Relaxed structures from a DFT study of EtNH2 adsorbed on amorphous SiO2 with 4.1 OH per nm²

They can include metastable forms and reference structures, such as a clean host or a free molecule. Learned potentials proposed many of the starting structures, and made any amorphous part.

A slab (C2H19NO60Si29), relaxed in r2SCAN+rVV10 with the first 34 atoms held:
111
Lattice="12.0481 0 0 -0.1842 12.0409 0 0 0 32" pbc="T T F"
H 6.495 8.504 5
H 1.397 2.37 5.221
H 5.891 4.253 5.189
H 11.44 11.547 5.236
O 0.269 11.591 5.618
O 0.771 2.226 5.933
O 8.161 3.645 6.092
H 10.633 4.226 6.212
Si 6.606 3.958 6.436
Si 6.571 8.685 6.449
Si 0.771 0.764 6.654
O 7.192 10.182 6.744
H 2.94 4.14 6.884
Si 9.444 3.98 7.027
O 5.941 2.668 7.147
O 7.549 7.546 7.092
O 5.076 8.57 7.086
O 2.237 0.405 7.21
O 6.488 5.182 7.481
O 9.145 0.083 7.704
O 11.695 0.874 7.784
O 9.067 5.368 7.81
O 3.884 10.753 7.875
O 9.703 2.679 7.951
Si 7.654 6.183 7.968
Si 7.948 10.878 8
Si 3.326 0.06 8.346
Si 10.2 1.178 8.301
Si 4.285 9.267 8.312
O 8.806 9.659 8.647
O 2.967 8.441 8.835
O 6.863 11.426 9.101
O 5.329 9.28 9.562
O 2.308 11.819 9.685
Si 3.025 4.298 8.326
O 3.029 5.893 8.454
O 4.471 1.163 8.661
Si 5.37 2.512 8.669
O 4.387 3.743 8.992
O 1.81 3.595 9.144
O 7.317 6.419 9.534
Si 2.857 7.018 9.569
O 6.537 2.618 9.803
O 10.356 1.097 9.903
Si 9.193 9.466 10.214
O 1.413 6.771 10.265
O 11.73 3.279 10.548
O 10.679 9.992 10.491
O 4.137 7.029 10.578
Si 1.298 3.313 10.652
O 8.999 7.953 10.71
Si 7.107 11.49 10.705
O 9.047 3.175 10.795
Si 10.457 2.361 10.92
Si 4.965 8.401 10.913
O 7.976 0.858 11.029
Si 7.609 2.429 11.01
Si 7.656 7.073 10.968
Si 2.004 0.277 11.139
O 8.173 10.354 11.105
O 1.94 1.917 11.218
O 0.326 11.785 11.366
O 6.41 7.993 11.494
O 1.691 4.565 11.644
Si 1.17 6.123 11.738
O 5.864 11.336 11.729
O 3.972 9.262 11.848
Si 11.427 10.565 11.802
O 7.942 6.03 12.159
O 11.712 6.152 12.328
O 0.24 9.316 12.349
O 2.754 11.622 12.27
O 10.755 1.824 12.412
O 7.107 2.747 12.512
O 1.97 7.169 12.706
O 10.357 11.212 12.865
Si 3.364 10.273 12.957
Si 1.165 8.442 13.364
H 7.974 10.33 13.404
Si 5.948 11.277 13.382
Si 10.293 0.684 13.457
H 3.348 2.677 13.545
H 0.876 3.211 13.553
Si 8.273 6.415 13.722
O 9.708 7.197 13.726
O 8.745 0.954 13.795
Si 11.193 6.572 13.85
Si 7.374 1.858 13.874
O 2.277 9.491 13.88
O 7.123 10.251 13.851
O 4.561 10.687 13.939
O 6.227 0.725 13.968
H 7.005 8.237 14.165
O 7.115 7.303 14.391
O 0.144 7.755 14.413
N 0.858 3.451 14.54
H 2.442 4.807 14.494
C 3.286 2.827 14.626
O 8.459 5.051 14.587
H 11.888 4.508 14.712
O 11.241 0.891 14.764
H 9.4 4.921 14.843
O 11.143 5.283 14.798
H 0.558 2.602 15.011
H 4.266 3.154 14.977
C 2.215 3.848 14.967
H 3.073 1.86 15.088
H 7.627 3.694 15.063
O 7.294 2.776 15.173
H 11.122 0.289 15.502
H 2.175 4.03 16.042

A slab (C2H19NO60Si29), relaxed in r2SCAN+rVV10 with the first 34 atoms held:
111
Lattice="12.0481 0 0 -0.1842 12.0409 0 0 0 32" pbc="T T F"
H 6.495 8.504 5
H 1.397 2.37 5.221
H 5.891 4.253 5.189
H 11.44 11.547 5.236
O 0.269 11.591 5.618
O 0.771 2.226 5.933
O 8.161 3.645 6.092
H 10.633 4.226 6.212
Si 6.606 3.958 6.436
Si 6.571 8.685 6.449
Si 0.771 0.764 6.654
O 7.192 10.182 6.744
H 2.94 4.14 6.884
Si 9.444 3.98 7.027
O 5.941 2.668 7.147
O 7.549 7.546 7.092
O 5.076 8.57 7.086
O 2.237 0.405 7.21
O 6.488 5.182 7.481
O 9.145 0.083 7.704
O 11.695 0.874 7.784
O 9.067 5.368 7.81
O 3.884 10.753 7.875
O 9.703 2.679 7.951
Si 7.654 6.183 7.968
Si 7.948 10.878 8
Si 3.326 0.06 8.346
Si 10.2 1.178 8.301
Si 4.285 9.267 8.312
O 8.806 9.659 8.647
O 2.967 8.441 8.835
O 6.863 11.426 9.101
O 5.329 9.28 9.562
O 2.308 11.819 9.685
Si 3.026 4.299 8.327
O 3.036 5.894 8.449
O 4.472 1.163 8.661
Si 5.37 2.511 8.669
O 4.389 3.743 8.992
O 1.813 3.603 9.153
O 7.317 6.419 9.534
Si 2.86 7.017 9.567
O 6.536 2.617 9.805
O 10.356 1.098 9.903
Si 9.193 9.466 10.214
O 1.415 6.762 10.259
O 11.731 3.28 10.546
O 10.68 9.993 10.488
O 4.138 7.029 10.578
Si 1.298 3.314 10.66
O 8.999 7.954 10.71
Si 7.108 11.49 10.705
O 9.046 3.177 10.789
Si 10.456 2.364 10.916
Si 4.965 8.401 10.913
O 7.978 0.858 11.029
Si 7.611 2.429 11.01
Si 7.657 7.073 10.968
Si 2.005 0.28 11.139
O 8.175 10.354 11.105
O 1.944 1.918 11.223
O 0.325 11.789 11.364
O 6.41 7.994 11.494
O 1.688 4.565 11.656
Si 1.17 6.125 11.736
O 5.866 11.336 11.729
O 3.973 9.262 11.848
Si 11.428 10.567 11.797
O 7.942 6.032 12.159
O 11.71 6.161 12.322
O 0.243 9.32 12.344
O 2.753 11.622 12.271
O 10.748 1.826 12.409
O 7.115 2.746 12.515
O 1.97 7.177 12.696
O 10.36 11.21 12.865
Si 3.365 10.273 12.957
Si 1.166 8.446 13.36
H 7.977 10.332 13.411
Si 5.95 11.278 13.383
Si 10.293 0.683 13.451
H 1.292 3.462 13.715
Si 8.272 6.419 13.723
O 9.706 7.202 13.723
O 8.747 0.943 13.797
Si 11.191 6.576 13.844
Si 7.38 1.855 13.877
O 2.279 9.492 13.88
O 7.123 10.25 13.851
O 4.563 10.688 13.939
O 6.23 0.725 13.969
H 7.003 8.24 14.163
H 3.179 4.911 14.376
O 7.113 7.306 14.391
O 0.144 7.758 14.409
N 0.885 3.473 14.646
O 8.459 5.057 14.591
O 11.252 0.903 14.75
H 11.91 4.525 14.725
H 0.412 2.58 14.771
H 9.402 4.924 14.84
O 11.144 5.288 14.791
H 7.633 3.693 15.063
O 7.313 2.772 15.176
C 2.719 4.935 15.368
H 2.056 5.8 15.417
H 11.155 0.306 15.494
H 2.643 2.798 15.64
C 1.959 3.653 15.643
H 3.518 5.075 16.096
H 1.487 3.692 16.627

A slab (C2H19NO60Si29), relaxed in r2SCAN+rVV10 with the first 34 atoms held:
111
Lattice="12.0481 0 0 -0.1842 12.0409 0 0 0 32" pbc="T T F"
H 6.495 8.504 5
H 1.397 2.37 5.221
H 5.891 4.253 5.189
H 11.44 11.547 5.236
O 0.269 11.591 5.618
O 0.771 2.226 5.933
O 8.161 3.645 6.092
H 10.633 4.226 6.212
Si 6.606 3.958 6.436
Si 6.571 8.685 6.449
Si 0.771 0.764 6.654
O 7.192 10.182 6.744
H 2.94 4.14 6.884
Si 9.444 3.98 7.027
O 5.941 2.668 7.147
O 7.549 7.546 7.092
O 5.076 8.57 7.086
O 2.237 0.405 7.21
O 6.488 5.182 7.481
O 9.145 0.083 7.704
O 11.695 0.874 7.784
O 9.067 5.368 7.81
O 3.884 10.753 7.875
O 9.703 2.679 7.951
Si 7.654 6.183 7.968
Si 7.948 10.878 8
Si 3.326 0.06 8.346
Si 10.2 1.178 8.301
Si 4.285 9.267 8.312
O 8.806 9.659 8.647
O 2.967 8.441 8.835
O 6.863 11.426 9.101
O 5.329 9.28 9.562
O 2.308 11.819 9.685
Si 3.025 4.297 8.327
O 3.027 5.892 8.455
O 4.471 1.164 8.661
Si 5.37 2.512 8.669
O 4.389 3.744 8.991
O 1.813 3.592 9.148
O 7.316 6.418 9.534
Si 2.857 7.018 9.569
O 6.537 2.618 9.805
O 10.355 1.095 9.903
Si 9.193 9.464 10.214
O 1.412 6.773 10.265
O 11.73 3.275 10.544
O 10.68 9.988 10.49
O 4.137 7.029 10.577
Si 1.297 3.311 10.655
O 8.998 7.952 10.709
Si 7.108 11.489 10.705
O 9.047 3.174 10.794
Si 10.457 2.359 10.919
Si 4.964 8.4 10.912
O 7.976 0.857 11.029
Si 7.611 2.428 11.011
Si 7.655 7.073 10.967
Si 2.004 0.277 11.14
O 8.175 10.354 11.105
O 1.939 1.916 11.226
O 0.326 11.784 11.362
O 6.409 7.995 11.493
O 1.682 4.566 11.646
Si 1.165 6.124 11.736
O 5.865 11.335 11.729
O 3.971 9.26 11.848
Si 11.43 10.562 11.799
O 7.937 6.032 12.16
O 11.704 6.163 12.32
O 0.247 9.315 12.344
O 2.751 11.619 12.272
O 10.757 1.822 12.411
O 7.114 2.745 12.516
O 1.967 7.164 12.708
O 10.364 11.207 12.866
Si 3.364 10.271 12.958
Si 1.166 8.44 13.364
H 7.978 10.333 13.412
Si 5.949 11.277 13.382
Si 10.299 0.681 13.456
H 0.912 3.168 13.614
Si 8.264 6.426 13.723
O 9.699 7.208 13.721
O 8.751 0.943 13.791
Si 11.182 6.579 13.84
Si 7.383 1.853 13.876
O 2.279 9.486 13.882
O 7.122 10.248 13.851
O 4.562 10.687 13.938
O 6.233 0.723 13.969
H 7.002 8.253 14.159
H 2.444 4.812 14.416
O 7.106 7.318 14.386
O 0.138 7.756 14.41
N 0.858 3.468 14.582
O 8.446 5.067 14.597
H 11.873 4.51 14.704
O 11.249 0.891 14.762
H 9.389 4.932 14.844
O 11.128 5.288 14.785
H 2.95 3.196 14.891
C 2.176 3.956 15.04
H 0.566 2.647 15.104
H 7.631 3.694 15.062
O 7.319 2.77 15.176
H 11.148 0.271 15.487
C 2.104 4.369 16.495
H 1.353 5.147 16.642
H 3.068 4.752 16.828
H 1.845 3.519 17.131
